Relaxed structures from a DFT study of one NH3 molecule in hydrogenated amorphous silicon carbonitride (SiCN:H) with 21% H (modelled as Si46N32C26H28)

They can include metastable forms, forms that only their symmetry keeps from distorting, and reference structures, such as a clean host or a free molecule. Many lattices were held, and may come from another functional. Learned potentials proposed many of the starting structures, and made any amorphous part.

A cell of the film with one added NH3 (26 C, 31 H, 33 N and 46 Si atoms), relaxed in r2SCAN+rVV10:
136
Lattice="11.2786 -0.0256 -0.1867 -0.0251 11.1966 0.0234 -0.1869 0.023 10.8884" pbc="T T T"
N 4.844 10.595 0.033
Si 1.913 2.745 0.146
Si 4.79 1.167 0.151
Si 3.634 5.769 0.261
H 0.127 6.17 0.264
Si 7.047 5.454 0.465
C 0.927 1.186 0.586
Si 0.437 4.751 0.592
H 2.364 7.997 0.611
C 3.419 7.702 0.736
H 1.653 0.387 0.824
Si 9.08 2.967 0.861
N 7.702 9.961 0.933
N 7.675 3.928 0.998
H 5.155 4.152 1.004
C 2.293 4.464 1.013
Si 6.876 8.393 1.016
C 5.245 5.256 1.095
H 10.642 10.389 1.315
N 10.434 4.016 1.373
N 7.707 6.877 1.424
H 4.723 1.808 1.475
Si 10.858 0.649 1.585
H 7.116 3.622 1.792
C 9.07 1.386 1.915
H 4.971 10.889 2.138
Si 8.088 11.053 2.152
N 5.716 8.669 2.288
H 2.667 1.265 2.397
Si 4.015 8.16 2.449
Si 2.621 3.937 2.767
N 5.079 0.139 3.05
H 4.646 1.062 2.998
Si 10.486 4.496 3.033
Si 5.216 5.44 2.969
C 2.719 2.087 3.103
Si 8.108 6.412 3.099
H 6.145 0.162 3.232
H 9.485 8.903 3.285
N 9.855 6.087 3.377
C 0.005 0.957 3.512
N 6.951 5.095 3.46
N 4.269 6.859 3.491
N 3.107 9.338 3.485
Si 9.637 1.764 3.73
C 0.993 4.147 3.733
N 4.068 4.353 3.651
C 7.55 10.502 3.722
H 3.566 1.99 3.777
Si 6.627 8.874 3.794
N 9.333 3.477 3.875
Si 1.168 2.243 4.068
C 10.072 8.94 4.204
Si 4.345 10.279 4.314
H 7.104 2.719 4.527
C 7.592 7.481 4.516
Si 7.789 4.012 4.586
Si 10.618 7.179 4.565
Si 10.744 10.684 4.558
H 5.402 2.806 4.931
Si 4.344 7.403 5.139
C 5.382 9.001 5.084
Si 2.342 9.438 5.146
H 5.953 1.043 5.21
N 0.932 6.839 5.185
C 9.54 0.741 5.301
Si 1.199 5.126 5.274
H 10.533 3.76 5.388
Si 4.214 4.613 5.383
Si 7.87 11.149 5.425
Si 8.822 8.381 5.587
C 3.455 11.055 5.586
N 5.182 5.991 5.723
N 1.3 2.057 5.767
C 0.849 10.297 5.799
H 4.015 2.412 5.868
C 4.924 3.037 5.886
N 6.614 0.955 5.979
Si 6.831 6.398 5.97
C 11.095 4.401 6.079
N 2.725 4.982 6.102
Si 1.928 0.54 6.158
N 9.818 7.048 6.181
C 2.974 8.054 6.226
C 7.881 4.906 6.293
C 7.98 9.71 6.577
Si 6.243 9.081 6.695
Si 9.694 5.376 6.788
Si 1.412 7.378 6.871
H 3.566 8.507 7.033
Si 9.831 0.999 7.116
Si 5.914 2.104 7.119
Si 0.686 3.023 7.052
N 6.646 7.501 7.32
Si 3.926 10.954 7.348
H 8.482 1.272 7.561
N 5.075 9.76 7.709
Si 0.591 10.188 7.678
N 10.783 2.207 7.817
Si 2.618 4.96 7.876
N 10.268 10.699 7.93
C 2.134 0.144 7.991
N 1.317 6.062 7.979
N 0.681 8.522 7.952
C 4.615 1.277 8.066
C 2.127 3.255 8.13
Si 7.724 4.414 8.186
N 7.019 2.803 8.28
Si 8.687 9.981 8.279
N 9.452 4.626 8.397
H -0.106 8.132 8.472
Si 2.949 1.723 8.667
H 5.354 9.693 8.68
H 5.122 0.817 8.913
H 1.059 6.382 8.908
H 4.303 6.41 8.914
H 1.589 3.527 9.043
Si 7.119 7.511 8.994
N 8.663 8.404 9.038
Si 10.21 3.225 9.09
C 3.781 5.497 9.246
H 5.946 5.653 9.237
N 7.672 11.091 9.199
H 4.524 4.687 9.318
H 3.321 8.943 9.286
Si 7.542 1.639 9.519
C 7.02 5.686 9.461
H 9.073 8.406 9.976
N 9.017 2.446 10.099
N 0.331 3.642 10.205
C 6.023 8.508 10.185
H 0.405 0.955 10.45
N 3.172 1.993 10.367
Si 4.21 8.935 10.466
Si 6.51 10.595 10.485
N 6.31 1.248 10.666

A cell of the film with one added NH3 (26 C, 31 H, 33 N and 46 Si atoms), relaxed in r2SCAN+rVV10:
136
Lattice="11.2786 -0.0256 -0.1867 -0.0251 11.1966 0.0234 -0.1869 0.023 10.8884" pbc="T T T"
N 6.589 1.038 0.205
Si 1.906 2.658 0.219
H 0.136 6.126 0.237
Si 4.721 0.851 0.314
Si 3.664 5.739 0.262
Si 7.085 5.433 0.484
H 2.475 8.035 0.507
C 0.849 1.126 0.626
Si 0.448 4.712 0.591
C 3.508 7.692 0.687
H 1.551 0.318 0.908
Si 9.096 2.962 0.919
N 7.668 3.89 1.007
C 2.303 4.433 1.018
Si 7.039 8.313 1.014
N 7.723 9.937 0.999
H 5.193 4.148 1.056
C 5.268 5.255 1.118
N 10.437 4.02 1.398
N 7.855 6.803 1.395
H 10.564 10.359 1.396
Si 10.736 0.632 1.618
H 4.544 0.963 1.767
H 7.104 3.597 1.802
Si 7.525 0.201 1.872
C 8.967 1.375 1.956
N 5.884 8.467 2.251
H 2.58 1.303 2.35
Si 4.185 8.268 2.36
H 1.554 9.213 2.44
Si 2.628 3.938 2.789
Si 5.178 5.496 2.983
C 2.72 2.087 3.085
Si 10.49 4.496 3.058
Si 8.127 6.403 3.101
H 1.632 7.74 3.237
N 1.336 8.719 3.304
N 3.595 9.693 3.258
N 9.85 6.08 3.408
N 4.167 6.926 3.431
H 9.382 8.983 3.372
C -0.051 1.039 3.513
N 6.934 5.136 3.476
H 0.316 8.732 3.466
H 3.644 1.888 3.623
Si 9.563 1.784 3.707
C 0.988 4.165 3.747
N 4.065 4.378 3.685
C 6.771 10.799 3.68
Si 6.599 8.855 3.786
N 9.312 3.499 3.892
Si 1.172 2.272 4.068
C 10.002 8.99 4.282
Si 4.794 10.453 4.309
H 7.051 2.732 4.43
C 7.629 7.505 4.502
Si 7.756 4.013 4.58
Si 10.514 7.142 4.646
Si 10.72 10.767 4.571
Si 2.417 9.588 4.752
H 5.534 2.981 5.136
Si 4.311 7.444 5.083
C 5.406 8.918 5.125
C 9.39 0.731 5.229
N 0.835 6.801 5.197
Si 1.16 5.113 5.307
Si 7.686 0.036 5.37
H 5.899 1.227 5.365
Si 4.188 4.651 5.414
H 10.526 3.723 5.462
C 3.618 11.171 5.483
Si 8.774 8.407 5.642
N 5.15 6.044 5.685
C 0.94 10.437 5.664
N 1.346 2.127 5.768
H 4.106 2.444 5.889
C 4.941 3.154 6.04
Si 6.81 6.386 5.966
C 2.899 8.193 5.977
Si 2.05 0.616 6.075
N 6.594 1.116 6.103
C 11.084 4.386 6.139
N 2.694 5.009 6.118
N 9.737 7.033 6.244
C 7.833 4.857 6.329
C 7.892 9.762 6.546
Si 6.22 9.018 6.721
Si 9.655 5.338 6.832
Si 1.437 7.445 6.764
H 3.464 8.712 6.76
Si 9.774 1.015 7.052
Si 0.712 3.008 7.098
Si 5.891 2.181 7.28
N 6.69 7.462 7.337
Si 3.966 10.992 7.282
Si 0.628 10.248 7.526
H 8.448 1.285 7.577
N 5.065 9.764 7.695
N 10.77 2.172 7.803
N 0.657 8.583 7.797
N 10.259 10.708 7.805
C 2.175 0.167 7.919
Si 2.634 4.978 7.894
N 1.427 6.185 7.967
C 4.633 1.263 8.162
C 2.149 3.258 8.202
Si 8.683 10.022 8.219
Si 7.712 4.375 8.269
H -0.142 8.205 8.305
N 9.439 4.56 8.435
N 6.972 2.786 8.508
H 5.365 9.927 8.643
Si 2.968 1.691 8.744
H 4.366 6.361 8.923
H 1.197 6.571 8.879
H 5.129 0.758 8.989
Si 7.233 7.473 8.981
N 8.738 8.434 8.962
Si 10.208 3.152 9.116
H 1.614 3.557 9.111
H 3.499 8.578 9.103
N 7.634 11.078 9.236
H 4.554 4.631 9.325
C 3.829 5.458 9.255
H 5.993 5.7 9.257
C 7.066 5.673 9.488
Si 7.537 1.583 9.703
H 9.213 8.441 9.869
N 9.042 2.376 10.174
N 0.325 3.563 10.239
C 6.173 8.411 10.181
Si 4.325 8.743 10.315
H 0.363 0.89 10.48
N 3.188 1.844 10.495
Si 6.552 10.363 10.468
N 4.719 10.441 10.661

A cell of the film with one added NH3 (26 C, 31 H, 33 N and 46 Si atoms), relaxed in r2SCAN+rVV10:
136
Lattice="11.2786 -0.0256 -0.1867 -0.0251 11.1966 0.0234 -0.1869 0.023 10.8884" pbc="T T T"
Si 4.632 0.874 0.096
Si 1.863 2.653 0.174
H 0.129 6.117 0.229
Si 3.653 5.731 0.256
Si 7.092 5.487 0.474
H 2.429 8.002 0.531
C 0.839 1.112 0.604
Si 0.451 4.708 0.582
C 3.467 7.67 0.707
H 1.549 0.307 0.871
Si 9.096 2.962 0.892
H 5.227 4.164 1.034
C 2.303 4.413 0.994
N 7.719 3.97 1.057
C 5.277 5.271 1.109
Si 6.929 8.411 1.06
N 7.498 10.105 1.071
N 10.466 3.985 1.396
N 7.792 6.888 1.437
H 10.556 10.332 1.383
H 4.332 0.851 1.536
Si 10.74 0.601 1.6
H 6.523 2.42 1.697
C 8.997 1.364 1.938
H 7.471 4.044 2.058
Si 7.524 0.22 2.175
H 2.576 1.274 2.341
N 5.768 8.507 2.317
N 6.374 1.728 2.448
Si 4.065 8.192 2.424
H 5.373 1.509 2.475
Si 2.64 3.918 2.757
Si 10.513 4.497 3.043
Si 5.194 5.476 2.98
C 2.732 2.065 3.067
Si 8.146 6.419 3.11
H 9.424 8.983 3.293
H 6.635 2.149 3.352
N 9.879 6.088 3.383
N 3.381 9.535 3.403
C -0.024 1.009 3.498
N 6.974 5.096 3.476
N 4.172 6.863 3.493
H 3.634 1.852 3.639
N 4.091 4.333 3.645
Si 9.605 1.776 3.709
C 1.015 4.16 3.729
Si 6.579 8.787 3.844
C 6.901 10.64 3.825
N 9.332 3.496 3.891
Si 1.181 2.26 4.043
C 10.031 8.991 4.21
Si 4.745 10.345 4.337
C 7.636 7.47 4.536
Si 10.764 10.722 4.522
Si 10.611 7.207 4.553
H 7.153 2.772 4.727
Si 7.831 4.064 4.658
H 5.419 2.828 4.992
Si 2.527 9.586 5.026
N 0.925 6.858 5.15
C 9.434 0.698 5.226
Si 4.307 7.374 5.15
C 5.384 8.857 5.175
Si 1.206 5.151 5.263
H 5.854 1.027 5.402
H 10.538 3.796 5.397
Si 4.211 4.617 5.376
C 3.619 11.131 5.524
Si 7.719 11.168 5.464
Si 8.827 8.406 5.611
N 1.327 2.102 5.747
N 5.191 5.984 5.711
C 0.952 10.374 5.679
H 4.027 2.43 5.896
C 4.918 3.076 5.929
Si 6.833 6.402 5.999
Si 2.027 0.604 6.082
N 6.602 1.051 6.096
C 11.11 4.432 6.085
N 2.73 5.017 6.091
C 2.959 8.134 6.149
N 9.837 7.077 6.189
C 7.903 4.934 6.343
C 7.942 9.716 6.592
Si 9.72 5.406 6.815
Si 1.42 7.439 6.804
Si 6.239 9.018 6.755
Si 9.791 1.004 7.047
Si 0.684 3.036 7.047
H 3.557 8.566 6.963
Si 5.897 2.19 7.196
Si 3.977 11.005 7.324
N 6.674 7.462 7.377
H 8.453 1.255 7.543
Si 0.628 10.236 7.566
N 5.089 9.79 7.716
N 10.743 2.211 7.766
N 10.282 10.715 7.835
C 2.167 0.175 7.911
Si 2.629 4.987 7.868
N 0.672 8.577 7.863
N 1.378 6.146 7.957
C 4.607 1.325 8.094
C 2.11 3.286 8.142
Si 7.756 4.421 8.231
Si 8.707 10.009 8.267
N 7.007 2.834 8.361
N 9.483 4.626 8.42
H -0.143 8.211 8.356
Si 2.932 1.743 8.663
H 5.345 9.899 8.685
H 5.131 0.886 8.937
H 4.37 6.351 8.915
H 1.14 6.504 8.878
Si 7.224 7.493 9.024
N 8.751 8.421 9.013
Si 10.19 3.188 9.092
H 1.577 3.566 9.058
H 3.501 8.484 9.103
C 3.82 5.455 9.242
N 7.673 11.091 9.234
H 4.539 4.621 9.309
H 6.002 5.689 9.252
C 7.074 5.679 9.488
Si 7.475 1.63 9.59
H 9.207 8.415 9.93
N 8.977 2.442 10.127
N 0.313 3.565 10.217
C 6.156 8.444 10.211
Si 4.297 8.731 10.324
N 3.112 1.896 10.387
H 0.346 0.881 10.458
Si 6.483 10.51 10.457
N 4.626 10.442 10.556
N 6.185 1.195 10.701

A cell of the film with one added NH3 (26 C, 31 H, 33 N and 46 Si atoms), relaxed in r2SCAN+rVV10:
136
Lattice="11.2786 -0.0256 -0.1867 -0.0251 11.1966 0.0234 -0.1869 0.023 10.8884" pbc="T T T"
N 6.588 1.085 0.183
Si 1.87 2.678 0.227
H 0.161 6.158 0.245
Si 4.705 0.906 0.317
Si 3.655 5.694 0.404
Si 7.079 5.482 0.498
H 2.421 7.988 0.496
C 0.821 1.144 0.603
Si 0.462 4.744 0.604
C 3.465 7.686 0.682
H 1.515 0.331 0.885
Si 9.109 3.006 0.91
N 7.685 3.943 0.997
Si 6.974 8.365 1.008
N 7.685 9.975 0.988
H 5.234 4.18 1.132
C 2.269 4.43 1.101
C 5.298 5.286 1.201
N 10.45 4.045 1.398
N 7.822 6.873 1.393
H 10.515 10.382 1.364
Si 10.717 0.645 1.589
Si 7.507 0.257 1.842
H 4.56 1.053 1.772
H 7.139 3.66 1.809
C 8.958 1.417 1.94
N 5.78 8.546 2.226
H 2.582 1.315 2.36
Si 4.07 8.258 2.369
Si 2.632 3.935 2.832
Si 5.221 5.511 3.039
C 2.724 2.083 3.113
Si 10.522 4.53 3.057
Si 8.169 6.45 3.078
H 9.471 9.014 3.27
N 3.403 9.633 3.333
N 9.892 6.126 3.375
N 4.145 6.92 3.418
C -0.048 1.055 3.478
N 6.999 5.169 3.485
C 6.741 10.847 3.646
Si 9.577 1.81 3.687
H 3.643 1.878 3.656
N 4.1 4.366 3.685
Si 6.578 8.902 3.735
C 1 4.176 3.771
N 9.348 3.526 3.891
Si 1.16 2.284 4.059
C 10.064 9.03 4.196
Si 4.761 10.476 4.269
C 7.648 7.577 4.442
H 7.089 2.771 4.458
Si 10.759 10.773 4.502
Si 7.808 4.048 4.583
Si 10.615 7.23 4.557
Si 2.525 9.68 4.947
Si 4.32 7.467 5.031
C 5.397 8.954 5.085
C 9.409 0.745 5.198
H 5.577 3.031 5.164
N 0.912 6.856 5.173
Si 7.692 0.074 5.345
Si 1.21 5.154 5.309
H 5.903 1.267 5.355
H 10.546 3.809 5.447
Si 4.204 4.676 5.397
C 3.634 11.191 5.512
N 5.223 6.066 5.56
Si 8.828 8.463 5.561
C 0.961 10.441 5.649
N 1.299 2.126 5.758
H 4.131 2.496 5.901
Si 6.874 6.435 5.885
C 2.941 8.211 6.036
Si 2.043 0.655 6.091
N 6.586 1.13 6.099
C 4.97 3.199 6.061
C 11.113 4.456 6.134
N 2.732 5.042 6.107
N 9.784 7.095 6.166
C 7.875 4.914 6.315
C 7.916 9.792 6.501
Si 6.247 9.054 6.671
Si 9.69 5.412 6.808
Si 1.448 7.443 6.788
H 3.508 8.757 6.802
Si 9.79 1.055 7.021
Si 0.718 3.064 7.079
Si 5.904 2.207 7.288
H 3.905 7.245 7.282
N 6.721 7.491 7.291
Si 3.992 11.024 7.315
H 8.455 1.29 7.544
Si 0.628 10.257 7.526
N 5.08 9.764 7.672
N 10.756 2.232 7.778
H 5.133 6.335 7.763
N 0.655 8.594 7.8
N 10.272 10.746 7.784
C 2.184 0.174 7.914
N 4.142 6.498 7.925
Si 2.815 5.048 7.968
N 1.509 6.193 8.004
C 2.173 3.275 8.124
C 4.645 1.293 8.183
Si 8.685 10.071 8.189
Si 7.735 4.43 8.252
H -0.144 8.221 8.313
N 9.456 4.636 8.431
N 7.001 2.832 8.487
H 5.362 9.793 8.639
Si 2.954 1.722 8.732
H 1.172 6.532 8.901
H 4.042 6.903 8.853
H 5.139 0.782 9.007
H 1.679 3.602 9.042
Si 7.237 7.528 8.962
N 8.73 8.489 8.951
Si 10.224 3.215 9.103
H 3.422 8.746 9.167
N 7.635 11.122 9.22
H 5.983 5.767 9.296
H 4.76 4.901 9.411
C 7.065 5.729 9.486
Si 7.555 1.633 9.689
C 3.698 4.88 9.652
H 9.184 8.515 9.869
H 3.613 3.873 10.06
N 9.056 2.43 10.161
N 0.348 3.613 10.226
C 6.133 8.458 10.153
Si 4.282 8.813 10.368
H 0.343 0.92 10.452
N 3.146 1.838 10.495
Si 6.536 10.418 10.451
N 4.707 10.494 10.697

A cell of the film with one added NH3 (26 C, 31 H, 33 N and 46 Si atoms), relaxed in r2SCAN+rVV10:
136
Lattice="11.2786 -0.0256 -0.1867 -0.0251 11.1966 0.0234 -0.1869 0.023 10.8884" pbc="T T T"
H 2.516 9.971 0.056
N 6.64 1.114 0.187
Si 1.962 2.64 0.184
H 0.206 6.095 0.183
Si 4.825 0.911 0.291
Si 3.706 5.7 0.279
Si 7.133 5.403 0.439
Si 0.509 4.682 0.545
C 0.902 1.12 0.581
C 3.379 7.606 0.824
H 1.593 0.31 0.873
Si 9.158 2.931 0.866
H 2.287 7.735 0.945
Si 6.974 8.267 0.939
N 7.748 3.88 0.974
H 5.236 4.089 1.003
C 2.359 4.396 0.993
N 7.672 9.91 0.958
C 5.321 5.194 1.087
N 10.507 3.977 1.343
H 10.608 10.33 1.301
N 7.832 6.779 1.374
Si 10.784 0.592 1.547
H 4.625 1.012 1.744
H 7.144 3.522 1.708
Si 7.526 0.203 1.765
C 9.014 1.338 1.894
N 5.819 8.452 2.213
H 2.633 1.234 2.311
Si 4.14 8.136 2.434
Si 2.699 3.874 2.755
C 2.783 2.017 3.046
Si 10.555 4.457 3.001
Si 5.267 5.4 2.96
Si 8.179 6.36 3.045
H 9.493 8.96 3.245
N 9.917 6.044 3.325
N 3.465 9.533 3.348
C 0.009 0.993 3.446
N 7.004 5.074 3.454
N 4.263 6.801 3.473
Si 9.621 1.735 3.64
H 3.712 1.823 3.577
C 6.777 10.763 3.623
C 1.059 4.107 3.696
N 4.149 4.28 3.657
Si 6.626 8.804 3.717
N 9.389 3.454 3.843
Si 1.229 2.215 4.014
C 10.097 8.958 4.164
Si 4.836 10.38 4.263
H 7.144 2.678 4.438
C 7.682 7.47 4.434
Si 7.842 3.967 4.546
Si 10.637 7.155 4.49
Si 10.81 10.702 4.463
Si 2.603 9.588 4.95
H 5.588 2.909 5.098
N 0.952 6.789 5.079
Si 4.391 7.35 5.094
C 5.455 8.86 5.091
C 9.455 0.671 5.153
Si 1.245 5.086 5.23
H 5.956 1.176 5.329
Si 7.714 11.182 5.329
H 10.605 3.712 5.385
Si 4.266 4.587 5.385
Si 8.863 8.371 5.54
C 3.713 11.1 5.512
C 1.024 10.384 5.61
N 1.409 2.07 5.721
N 5.234 5.966 5.714
H 4.165 2.378 5.867
Si 6.898 6.343 5.932
C 5.004 3.082 6.009
C 2.989 8.097 6.024
Si 2.128 0.583 6.06
N 6.636 1.035 6.074
N 2.77 4.978 6.072
N 9.856 7.012 6.124
C -0.11 4.392 6.254
C 7.93 4.825 6.281
C 7.966 9.719 6.474
Si 1.452 7.381 6.688
Si 6.305 8.964 6.674
Si 9.74 5.322 6.755
H 3.61 8.582 6.773
Si 9.824 0.989 6.974
Si 0.769 2.979 7.034
Si 5.972 2.133 7.249
N 6.788 7.422 7.293
Si 4.083 10.955 7.31
H 8.5 1.237 7.511
Si 0.658 10.228 7.468
N 10.82 2.148 7.732
N 0.694 8.548 7.748
N 5.118 9.646 7.705
N 10.316 10.688 7.738
Si 2.686 4.933 7.846
C 2.25 0.112 7.896
N 1.455 6.127 7.895
C 2.209 3.212 8.142
C 4.716 1.231 8.161
Si 7.801 4.346 8.226
H -0.154 8.197 8.204
Si 8.736 9.989 8.16
N 9.531 4.546 8.375
H 3.825 8.68 8.363
N 7.057 2.751 8.455
Si 3.037 1.665 8.721
H 5.355 9.442 8.687
H 1.015 6.385 8.774
H 2.174 8.631 8.765
H 4.532 6.226 8.943
N 8.859 8.396 8.873
H 5.216 0.731 8.989
Si 7.317 7.451 8.962
Si 10.274 3.127 9.061
H 1.667 3.504 9.052
N 3.145 8.431 9.102
C 3.866 5.405 9.247
H 6.075 5.651 9.194
H 3.195 7.418 9.208
N 7.669 11.036 9.195
H 4.521 4.524 9.367
C 7.143 5.63 9.443
Si 7.588 1.543 9.677
H 9.267 8.455 9.812
N 9.108 2.346 10.119
C 6.255 8.363 10.103
N 0.4 3.548 10.176
H 0.434 0.881 10.43
Si 6.568 10.196 10.359
N 3.254 1.855 10.46
N 4.752 10.479 10.643
Si 3.562 9.198 10.68

A cell of the film with one added NH3 (26 C, 31 H, 33 N and 46 Si atoms), relaxed in r2SCAN+rVV10:
136
Lattice="10.6766 -0.1583 -0.1676 -0.1569 11.6929 0.0446 -0.16 0.0459 11.3852" pbc="T T T"
Si 6.57 5.171 0.189
H 1.876 7.627 0.202
Si 3.748 9.557 0.185
C 6.7 11.174 0.193
H 2.185 1.468 0.278
C 3.677 11.351 0.305
H 7.46 0.363 0.447
H 1.208 4.732 0.413
Si 4.707 2.991 0.508
N 5.633 6.669 0.46
H 1.428 11.065 0.782
H 10.523 6.993 1.261
C 9.475 7.319 1.27
H 6.994 3.102 1.378
C 6.174 3.835 1.374
Si 9.354 9.136 1.443
N 4.904 9.088 1.539
H 9.853 0.609 1.676
N 3.876 2.121 1.758
Si 6.162 10.329 1.815
Si 3.964 0.397 2.017
H 8.934 6.674 1.962
Si 4.991 7.394 1.952
H 2.613 8.051 1.975
Si 1.046 11.154 2.188
H 2.614 6.341 2.307
H 0.523 1.831 2.39
H 5.934 4.086 2.41
C 7.759 9.531 2.387
C 0.06 0.843 2.488
C 3.144 7.274 2.535
N 0.093 9.727 2.456
H 6.277 0.863 2.616
H 3.882 2.644 2.64
H 6.925 6.081 2.67
H 9.399 4.133 2.876
C 5.653 0.02 2.971
H 3.847 4.826 2.982
H 8.078 10.344 3.074
N 2.537 11.474 3.119
C 6.283 6.743 3.265
Si 7.393 8.27 3.709
N 9.04 4.151 3.833
H 1.398 4.364 3.802
H 8.148 4.646 3.787
Si 10.406 8.975 3.851
N 3.926 4.85 3.996
Si 10.312 0.405 4.079
H 8.709 2.023 4.15
H 0.963 8.391 4.234
N 9.065 7.881 4.254
N 8.753 1.024 4.405
H 9.667 4.767 4.356
Si 2.93 7.695 4.373
Si 5.222 5.855 4.658
N 10.01 10.408 4.679
H 6.247 1.996 4.791
Si 2.346 4.941 4.797
Si 2.956 11.206 4.811
N 6.468 9.131 4.897
Si 5.876 0.565 4.971
C 3.287 9.402 5.091
N 0.772 1.578 5.206
N 1.806 6.589 5.191
N 4.384 7.211 5.159
H 0.346 2.505 5.256
H 7.543 6.546 5.594
Si 4.92 8.734 5.589
N 4.273 0.494 5.71
Si 8.781 7.292 5.866
N 1.739 11.154 5.996
Si 8.697 0.837 6.122
H 2.174 2.962 6.089
H 8.713 3.201 6.136
C 2.499 3.974 6.34
C 7.106 -0.08 6.424
C 5.561 5.242 6.407
Si 9.994 9.857 6.356
Si 7.014 9.713 6.46
H 6.518 4.725 6.575
N 9.958 6.271 6.626
Si 0.876 7.081 6.58
N 0.651 8.811 6.603
Si 2.166 9.629 6.574
Si 1.048 0.711 6.68
N 8.982 2.434 6.75
C 8.557 8.84 6.935
Si 4.291 3.98 7.039
C 9.921 11.553 7.036
H 7.705 6.012 7.302
C 5.558 8.841 7.338
Si 4.137 1.004 7.491
N 4.978 2.499 7.661
Si 5.581 6.872 7.711
Si 2.052 4.713 8.041
C 2.205 1.007 8.188
C 1.456 6.463 8.243
C 7.344 6.519 8.193
Si 6.974 0.331 8.287
C 2.793 9.54 8.321
Si 10.243 5.989 8.398
Si 8.96 2.71 8.456
N 3.645 4.564 8.468
Si 8.248 8.049 8.615
Si 4.609 9.809 8.608
Si 9.855 -0.1 8.775
N 9.125 4.447 8.758
C 5.036 11.613 8.768
N 7.378 1.976 8.879
N 10.14 1.582 9.134
Si 1.958 11.027 9.122
N 8.083 11.064 9.145
C 4.428 6.92 9.246
Si 2.619 7.759 9.192
Si 5.858 2.704 9.263
N 1.26 3.841 9.284
Si 1.158 2.126 9.411
Si 7.653 5.157 9.364
C 9.811 7.479 9.52
N 0.336 10.677 9.531
C 6.059 4.413 9.849
Si 4.385 5.152 9.812
C 7.3 8.391 10.238
N 4.71 9.33 10.293
Si 0.074 9.185 10.427
Si 5.55 7.842 10.455
Si 5.127 0.225 10.636
N 5.093 1.966 10.639
Si 7.761 10.159 10.594
C 1.926 8.514 10.909
N 1.64 2.211 11.048
Si 1.898 3.899 10.953
N 7.964 5.64 10.996
Si 8.625 7.2 10.975
N 3.567 4.344 11.174
N 9.396 9.791 11.238

A cell of the film with one added NH3 (26 C, 31 H, 33 N and 46 Si atoms), relaxed in r2SCAN+rVV10:
136
Lattice="10.6766 -0.1583 -0.1676 -0.1569 11.6929 0.0446 -0.16 0.0459 11.3852" pbc="T T T"
H 2.195 1.466 0.244
Si 6.555 5.182 0.197
H 1.852 7.65 0.21
Si 3.738 9.565 0.192
C 6.696 11.18 0.195
H 9.993 2.305 0.28
C 3.67 11.361 0.315
H 9.109 3.667 0.393
H 1.196 4.73 0.413
H 7.45 0.364 0.474
N 9.064 2.653 0.524
Si 4.707 3.001 0.516
N 5.622 6.681 0.458
H 1.425 11.081 0.8
H 10.513 6.997 1.252
C 9.466 7.326 1.266
C 6.141 3.864 1.391
Si 9.35 9.141 1.443
H 6.979 3.155 1.458
N 4.892 9.092 1.546
H 9.84 0.622 1.738
N 3.867 2.128 1.763
Si 6.156 10.329 1.816
Si 3.961 0.405 2.023
H 8.927 6.679 1.956
Si 4.985 7.396 1.957
H 2.605 8.049 1.981
Si 1.041 11.153 2.206
H 2.609 6.338 2.309
H 0.504 1.833 2.422
H 5.863 4.159 2.405
C 7.752 9.53 2.389
C 0.064 0.835 2.525
C 3.137 7.272 2.539
N 0.094 9.719 2.456
H 6.276 0.863 2.616
H 3.905 2.652 2.643
H 6.926 6.069 2.695
C 5.647 0.023 2.971
H 3.829 4.825 2.994
H 8.068 10.343 3.078
N 2.534 11.489 3.137
C 6.274 6.741 3.268
Si 7.385 8.264 3.711
H 1.386 4.353 3.809
Si 10.398 8.96 3.848
H 8.563 1.92 4.043
N 3.911 4.848 4.008
Si 10.272 0.396 4.095
H 0.955 8.379 4.235
N 9.056 7.871 4.252
N 8.691 0.968 4.39
Si 2.928 7.686 4.378
H 1.418 1.99 4.674
Si 5.22 5.849 4.662
N 9.997 10.392 4.674
H 6.236 1.997 4.789
Si 2.325 4.942 4.803
Si 2.965 11.185 4.817
N 6.461 9.133 4.898
Si 5.864 0.569 4.966
C 3.283 9.39 5.096
N 0.66 1.61 5.239
N 1.8 6.59 5.2
N 4.381 7.205 5.165
H 7.528 6.549 5.601
Si 4.917 8.728 5.592
N 4.261 0.503 5.706
Si 8.773 7.281 5.863
N 1.753 11.149 6.008
Si 8.633 0.857 6.114
H 9.434 3.016 6.119
H 2.088 2.99 6.194
Si 9.982 9.856 6.346
C 7.076 -0.079 6.436
C 2.483 3.99 6.356
C 5.553 5.238 6.412
Si 7.004 9.713 6.461
H 6.508 4.715 6.574
N 9.952 6.28 6.64
Si 0.866 7.085 6.585
N 0.645 8.815 6.604
Si 2.164 9.62 6.581
Si 1.044 0.705 6.668
N 8.794 2.486 6.713
C 10.059 -0.118 6.946
C 8.549 8.843 6.932
Si 4.281 3.984 7.044
H 7.693 6.013 7.303
C 5.549 8.845 7.342
Si 4.128 1.004 7.493
N 4.962 2.5 7.667
Si 5.571 6.87 7.711
Si 2.051 4.741 8.052
C 2.195 1.012 8.18
C 7.334 6.526 8.192
Si 6.958 0.329 8.294
C 1.449 6.481 8.255
C 2.786 9.541 8.327
Si 8.926 2.733 8.419
Si 10.235 6.003 8.403
N 3.642 4.574 8.474
Si 8.239 8.056 8.611
Si 4.6 9.813 8.614
Si 9.848 -0.08 8.739
N 9.125 4.458 8.766
C 5.023 11.617 8.776
N 7.369 1.975 8.876
N 10.135 1.606 9.081
Si 1.945 11.032 9.113
N 8.083 11.076 9.137
Si 2.61 7.769 9.202
Si 5.844 2.71 9.26
N 1.258 3.853 9.283
C 4.42 6.928 9.251
Si 1.147 2.14 9.394
Si 7.643 5.168 9.361
C 9.801 7.491 9.523
N 0.318 10.689 9.507
Si 4.38 5.159 9.818
C 6.055 4.416 9.851
C 7.292 8.407 10.235
N 4.7 9.339 10.3
Si 0.06 9.201 10.421
Si 5.543 7.854 10.456
Si 5.121 0.231 10.645
N 5.094 1.973 10.645
Si 7.761 10.173 10.593
C 1.913 8.531 10.912
N 1.598 2.212 11.049
Si 1.89 3.902 10.951
N 7.947 5.658 10.993
Si 8.613 7.215 10.974
H 8.298 2.355 11.159
N 3.556 4.341 11.172
N 9.393 9.807 11.24
